Relaxed structures from a DFT study of interstitial F in amorphous In-Ga-Zn oxide (In:Ga:Zn = 2:1:2)

They can include metastable forms and reference structures, such as a clean host or a free molecule. Learned potentials proposed many of the starting structures, and made any amorphous part.

A periodic cell (FGa14In28O91Zn28, charge -1), relaxed in r2SCAN:
162
Lattice="12.7228 0 0 0 12.7228 0 0 0 12.7228" pbc="T T T"
Zn 6.035 5.686 0.027
O 12.69 3.1 0.1
Zn 0.939 6.833 0.289
O 4.939 9.032 0.291
Ga 4.543 10.892 0.274
In 8.339 3.728 0.361
O 7.798 9.136 0.442
O 2.753 11.058 0.372
Ga 1.63 12.493 0.361
O 5.421 1.136 0.518
Ga 1.742 2.709 0.533
O 3.36 3.713 0.598
In 8.587 7.043 0.564
Zn 1.309 9.674 0.766
O 7.879 11.986 0.762
O 12.476 8.195 1.128
O 9.507 5.198 1.18
O 10.479 10.346 1.202
O 6.487 4.206 1.253
Ga 11.251 12.169 1.273
O 2.174 1.167 1.424
Ga 8.669 10.518 1.442
O 6.607 6.875 1.512
O 0.326 11.818 1.526
O 8.244 1.923 1.576
O 2.522 6.874 1.57
F 11.294 1.502 1.668
In 4.973 2.872 1.671
Zn 12.004 3.466 1.869
Zn 2.919 5.073 1.966
O 5.305 11.112 1.977
In 6.54 0.261 2.059
In 6.158 8.902 2.142
O 1.285 3.93 2.313
O 9.615 7.654 2.425
Ga 11.454 7.961 2.627
O 1.896 9.587 2.746
O 10.079 12.31 2.726
Zn 1.251 0.064 3.092
Ga 2.687 7.933 3.073
O 7.934 10.069 3.096
In 9.495 1.572 3.184
O 4.406 4.717 3.163
In 9.832 5.488 3.2
Zn 3.764 10.719 3.168
O 5.222 1.651 3.33
O 10.709 3.539 3.285
In 6.285 5.732 3.336
O 11.777 6.307 3.377
O 4.333 8.736 3.414
O 7.589 0.455 3.917
O 0.506 1.665 3.92
O 6.801 7.781 3.938
O 11.68 9.24 3.938
Ga 1.356 3.241 4.01
Zn 8.641 8.398 3.995
Zn 10.803 11.079 3.979
O 2.927 12.168 4.088
O 8.069 5.074 4.175
Zn 0.794 10.2 4.193
O 12.576 11.862 4.305
Zn 3.673 1.23 4.518
O 2.098 7.014 4.573
Zn 0.283 6.114 4.817
In 7.708 11.348 4.888
Zn 6.369 1.687 4.999
O 2.859 3.013 5.057
Zn 3.588 4.956 5.057
O 5.766 10.585 5.068
O 10.176 1.646 5.169
O 0.34 4.228 5.229
Zn 11.162 3.527 5.252
In 12.101 0.832 5.427
O 5.183 6.097 5.389
In 5.45 8.4 5.373
O 9.505 7.66 5.523
O 9.623 10.688 5.471
Zn 8.319 4.51 6.045
In 11.235 8.744 5.964
O 4.894 0.775 6.066
O 7.39 2.825 6.095
O 0.772 9.806 6.111
In 4.258 11.368 6.258
O 12.598 7.189 6.421
In 1.92 8.083 6.45
O 10.185 4.524 6.539
O 3.8 9.054 6.57
Zn 8.813 1.698 6.663
O 8.007 12.536 6.784
O 2.611 5.261 6.872
O 12.34 2.281 7.036
Zn 8.313 7.39 6.957
O 11.72 12.347 7.048
In 1.334 3.566 7.123
O 6.646 8.483 7.171
In 5.585 5.302 7.263
O 2.745 12.258 7.27
In 0.902 11.408 7.55
In 9.848 11.464 7.507
O 7.598 5.68 7.572
O 10.641 9.545 7.761
In 4.105 1.442 7.937
O 4.937 3.499 7.958
O 5.333 11.058 8.151
Ga 6.837 12.146 8.212
O 9.898 1.921 8.278
Zn 12.655 6.634 8.277
In 10.804 3.86 8.405
Ga 11.696 1.116 8.519
O 2.321 2.362 8.511
O 0.064 4.73 8.52
O 4.588 6.63 8.518
O 1.766 7.489 8.512
Ga 2.887 5.977 8.58
In 4.862 8.738 8.551
O 6.088 0.958 8.896
Zn 7.64 9.156 8.863
O 8.169 11.002 8.901
O 0.592 0.28 9.04
O 8.963 7.684 8.976
Zn 6.382 2.988 9.096
O 0.333 10.265 9.146
O 8.088 3.666 9.392
Ga 10.468 8.752 9.38
O 10.644 12.416 9.411
In 8.27 5.715 9.722
O 3.361 9.625 9.701
O 11.918 7.656 9.807
Zn 4.071 11.359 9.79
O 10.317 5.228 9.921
O 3.662 0.49 10.008
O 11.911 2.523 9.983
O 2.435 5.038 10.04
Ga 1.912 1.185 10.052
Zn 8.912 2.057 10.061
O 6.304 8.629 10.089
In 1.447 8.931 10.198
In 0.617 4.035 10.548
Zn 9.142 11.723 10.528
In 12.262 11.675 10.572
O 10.203 10.031 10.7
O 7.951 0.511 10.895
O 5.525 2.911 10.908
Ga 11.249 6.325 11.014
In 5.755 0.812 11.172
In 3.858 4.047 11.182
O 2.113 2.672 11.292
O 5.41 11.381 11.446
O 0.955 0.286 11.506
Zn 6.486 9.467 11.723
O 0.038 5.671 11.771
O 7.759 5.671 11.764
O 4.454 5.95 11.847
O 0.21 10.13 11.847
Zn 11.441 1.901 11.869
O 9.547 2.536 11.88
O 10.19 7.434 11.989
O 1.99 8.172 12.034
O 10.835 12.704 12.247
Zn 3.761 7.593 12.418
In 11.177 9.196 12.391
Zn 8.862 0.769 12.701

A periodic cell (FGa14In28O91Zn28, charge -1), relaxed in HSE06:
162
Lattice="12.7228 0 0 0 12.7228 0 0 0 12.7228" pbc="T T T"
Zn 6.059 5.697 0.006
O 12.698 3.096 0.114
Zn 0.915 6.844 0.288
O 4.929 9.032 0.303
Ga 4.533 10.89 0.28
In 8.36 3.713 0.389
O 2.747 11.055 0.382
Ga 1.616 12.48 0.351
O 5.451 1.146 0.515
Ga 1.744 2.694 0.523
O 7.781 9.131 0.452
O 3.359 3.685 0.612
In 8.586 7.052 0.558
Zn 1.282 9.684 0.772
O 7.873 11.985 0.777
O 12.46 8.204 1.137
O 6.499 4.178 1.178
O 9.488 5.21 1.171
O 10.457 10.343 1.179
Ga 11.24 12.155 1.262
O 2.149 1.153 1.409
Ga 8.653 10.513 1.447
O 6.612 6.87 1.529
O 0.312 11.809 1.51
O 8.272 1.922 1.594
O 2.508 6.869 1.586
F 11.313 1.488 1.697
In 5 2.876 1.66
Zn 12.035 3.442 1.899
Zn 2.935 5.065 1.971
O 5.294 11.114 1.975
In 6.534 0.252 2.058
In 6.145 8.896 2.146
O 1.295 3.93 2.335
O 9.611 7.649 2.422
Ga 11.444 7.962 2.635
O 10.073 12.295 2.713
O 1.885 9.594 2.751
Zn 1.234 0.077 3.079
O 4.452 4.715 3.142
Ga 2.673 7.945 3.078
O 7.92 10.061 3.098
Zn 3.728 10.722 3.141
In 9.504 1.546 3.191
In 9.835 5.479 3.176
O 5.24 1.654 3.31
O 10.702 3.542 3.285
In 6.288 5.76 3.356
O 11.756 6.315 3.398
O 4.323 8.743 3.414
O 7.585 0.429 3.906
O 0.509 1.672 3.944
O 6.77 7.793 3.949
Ga 1.367 3.239 4.024
Zn 8.624 8.375 3.985
O 11.664 9.236 3.951
Zn 10.795 11.081 3.986
O 2.911 12.178 4.058
O 8.078 5.119 4.163
Zn 0.775 10.205 4.202
O 12.563 11.872 4.295
Zn 3.695 1.204 4.498
O 2.054 7.082 4.584
Zn 0.286 6.122 4.826
In 7.708 11.344 4.888
Zn 6.381 1.672 4.995
O 2.888 2.997 5.025
Zn 3.663 4.856 5.082
O 5.78 10.583 5.107
O 10.201 1.628 5.154
Zn 11.175 3.522 5.243
O 0.358 4.23 5.24
In 12.113 0.825 5.434
O 5.186 6.074 5.404
In 5.434 8.412 5.38
O 9.479 7.688 5.54
O 9.612 10.703 5.475
O 7.439 2.815 6.042
Zn 8.328 4.514 6.029
In 11.215 8.732 5.965
O 4.897 0.768 6.068
O 0.78 9.827 6.119
In 4.284 11.366 6.289
O 12.587 7.209 6.426
O 10.193 4.5 6.542
In 1.907 8.114 6.454
O 3.802 9.044 6.581
Zn 8.843 1.697 6.659
O 8.024 12.54 6.788
O 2.619 5.225 6.879
O 12.348 2.277 7.037
Zn 8.297 7.395 6.974
O 11.729 12.349 7.05
In 1.325 3.567 7.142
O 6.614 8.461 7.181
In 5.597 5.327 7.287
O 2.751 12.239 7.256
In 9.861 11.462 7.5
O 7.605 5.671 7.576
In 0.91 11.415 7.553
O 10.654 9.552 7.756
In 4.121 1.449 7.931
O 4.973 3.491 7.889
O 5.359 11.063 8.154
Ga 6.855 12.158 8.21
O 9.909 1.937 8.294
Zn 12.655 6.64 8.274
In 10.823 3.861 8.399
Ga 11.702 1.122 8.524
O 2.336 2.352 8.489
O 0.069 4.733 8.523
O 4.577 6.618 8.535
O 1.772 7.486 8.502
Ga 2.877 5.964 8.569
In 4.848 8.717 8.555
O 6.092 0.955 8.899
Zn 7.619 9.171 8.863
O 8.184 11.009 8.889
O 0.598 0.289 9.032
O 8.948 7.698 8.976
Zn 6.355 2.991 9.106
O 0.369 10.277 9.154
O 8.051 3.679 9.43
Ga 10.458 8.757 9.371
O 10.668 12.411 9.407
In 8.283 5.716 9.718
O 3.365 9.627 9.688
O 11.9 7.656 9.794
Zn 4.1 11.357 9.784
O 10.32 5.234 9.898
O 3.665 0.488 9.985
Ga 1.925 1.186 10.038
O 11.923 2.536 9.985
O 2.439 5.024 10.033
Zn 8.902 2.079 10.072
O 6.283 8.658 10.084
In 1.467 8.936 10.194
In 0.62 4.041 10.548
Zn 9.158 11.736 10.513
In 12.282 11.675 10.559
O 10.194 10.022 10.695
O 7.949 0.518 10.901
O 5.461 2.892 10.884
Ga 11.244 6.329 11.001
In 5.753 0.816 11.172
In 3.838 4.054 11.209
O 2.102 2.674 11.285
O 0.973 0.268 11.487
O 5.394 11.396 11.46
O 7.763 5.744 11.739
Zn 6.465 9.454 11.734
O 0.028 5.668 11.757
O 0.192 10.13 11.84
Zn 11.437 1.918 11.872
O 9.544 2.549 11.889
O 4.431 5.935 11.897
O 10.209 7.431 12.005
O 1.975 8.169 12.024
O 10.828 12.718 12.251
In 11.168 9.201 12.382
Zn 3.737 7.585 12.454
Zn 8.859 0.767 12.706

A periodic cell (Ga14In28O91Zn28), relaxed in r2SCAN:
161
Lattice="12.7228 0 0 0 12.7228 0 0 0 12.7228" pbc="T T T"
Zn 8.852 0.789 0.014
Zn 5.978 5.671 0.052
Zn 0.881 6.768 0.28
O 4.911 8.987 0.274
Ga 4.543 10.853 0.26
In 8.255 3.739 0.386
O 7.764 9.109 0.426
O 2.76 11.007 0.401
Ga 1.69 12.479 0.378
O 5.404 0.997 0.515
O 12.551 2.619 0.488
Ga 1.688 2.686 0.637
O 3.355 3.662 0.63
In 8.554 7.024 0.553
Zn 1.294 9.632 0.741
O 7.931 11.998 0.833
O 12.443 8.165 1.12
O 9.423 5.198 1.2
O 10.46 10.388 1.236
Ga 11.298 12.111 1.188
O 6.377 4.179 1.311
Ga 8.626 10.453 1.413
O 2.261 1.128 1.47
O 6.577 6.848 1.515
O 0.352 11.835 1.517
O 8.191 1.94 1.6
In 4.943 2.726 1.604
O 2.474 6.85 1.56
Zn 2.951 5.057 1.964
O 5.303 11.044 1.974
In 6.504 0.172 2.093
In 6.111 8.868 2.135
Zn 12.031 3.123 2.199
O 1.345 3.897 2.332
O 9.607 7.681 2.393
Ga 11.439 7.987 2.643
O 1.852 9.553 2.727
O 10.422 12.704 2.692
Ga 2.662 7.919 3.049
Zn 1.228 0.137 3.081
O 7.978 10.107 3.114
Zn 3.719 10.68 3.141
In 9.818 5.497 3.187
O 5.165 1.604 3.337
In 9.285 1.649 3.323
O 10.58 3.489 3.339
O 4.282 4.874 3.34
In 6.248 5.735 3.358
O 11.736 6.338 3.42
O 4.301 8.717 3.418
O 0.206 1.793 3.663
O 7.557 0.424 3.937
O 6.793 7.814 3.903
O 11.664 9.328 3.896
Zn 10.829 11.214 3.899
Ga 1.366 3.19 4.026
Zn 8.635 8.399 3.969
O 2.867 12.09 4.087
O 8.052 5.102 4.173
Zn 0.811 10.252 4.175
O 12.639 11.931 4.328
Zn 3.638 1.111 4.562
O 2.107 7.03 4.606
Zn 0.232 6.127 4.864
In 7.717 11.322 4.936
Zn 6.303 1.683 5.018
Zn 3.469 5.475 5.042
O 5.77 10.595 5.073
O 2.596 2.63 5.237
O 0.332 4.237 5.189
O 10.087 1.657 5.252
Zn 11.145 3.54 5.296
In 12.027 0.876 5.372
In 5.483 8.432 5.388
O 9.702 10.794 5.431
O 5.25 6.22 5.452
O 9.487 7.733 5.528
In 11.204 8.846 5.931
O 7.364 2.843 6.05
Zn 8.301 4.532 6.035
O 4.905 0.732 6.097
O 0.746 9.886 6.1
In 4.257 11.336 6.296
O 12.577 7.277 6.4
O 10.163 4.572 6.539
In 1.883 8.189 6.465
O 3.796 9.083 6.573
Zn 8.739 1.718 6.737
O 2.631 5.226 6.822
O 7.99 12.53 6.809
O 12.321 2.293 6.992
In 1.392 3.482 7.037
Zn 8.311 7.393 6.963
O 11.704 12.399 7.042
In 5.584 5.242 7.246
O 6.677 8.541 7.176
O 2.763 12.27 7.32
In 0.884 11.475 7.544
In 9.85 11.493 7.524
O 7.588 5.685 7.574
O 10.633 9.572 7.775
In 4.068 1.422 7.952
O 4.909 3.468 7.976
Zn 12.629 6.657 8.234
O 5.323 11.038 8.185
Ga 6.819 12.133 8.235
O 9.877 1.949 8.311
In 10.788 3.889 8.388
O 0.064 4.745 8.406
Ga 11.673 1.134 8.504
Ga 2.897 5.983 8.517
O 4.596 6.619 8.472
O 1.757 7.482 8.479
O 2.303 2.4 8.595
In 4.879 8.719 8.558
O 6.072 0.945 8.923
Zn 7.657 9.159 8.876
O 8.166 11.007 8.92
O 8.974 7.678 8.978
O 0.567 0.324 9.052
O 0.361 10.289 9.139
Zn 6.311 2.989 9.175
O 8.021 3.672 9.413
Ga 10.472 8.746 9.388
O 10.645 12.429 9.432
In 8.239 5.723 9.729
O 3.369 9.585 9.727
O 11.927 7.635 9.822
Zn 4.021 11.345 9.787
O 10.291 5.225 9.913
O 3.647 0.486 10.037
O 11.902 2.574 9.979
O 2.469 5.057 9.993
Ga 1.897 1.195 10.098
Zn 8.863 2.077 10.082
O 6.331 8.543 10.078
In 1.433 8.914 10.179
In 0.664 4.07 10.36
Zn 9.135 11.724 10.534
In 12.28 11.682 10.566
O 10.192 10.025 10.72
O 7.948 0.504 10.929
O 5.465 2.872 10.98
Ga 11.247 6.284 11.024
In 5.745 0.759 11.162
In 3.801 4.029 11.217
O 1.976 2.723 11.375
O 5.413 11.325 11.432
O 1.032 0.213 11.502
Zn 6.438 9.413 11.695
Zn 11.383 2.005 11.815
O 12.72 5.518 11.792
O 7.701 5.646 11.776
O 9.488 2.566 11.903
O 4.39 5.921 11.885
O 0.165 10.136 11.866
O 10.183 7.402 11.991
O 1.916 8.123 12.017
O 10.837 0.076 12.275
Zn 3.695 7.574 12.421
In 11.148 9.175 12.41
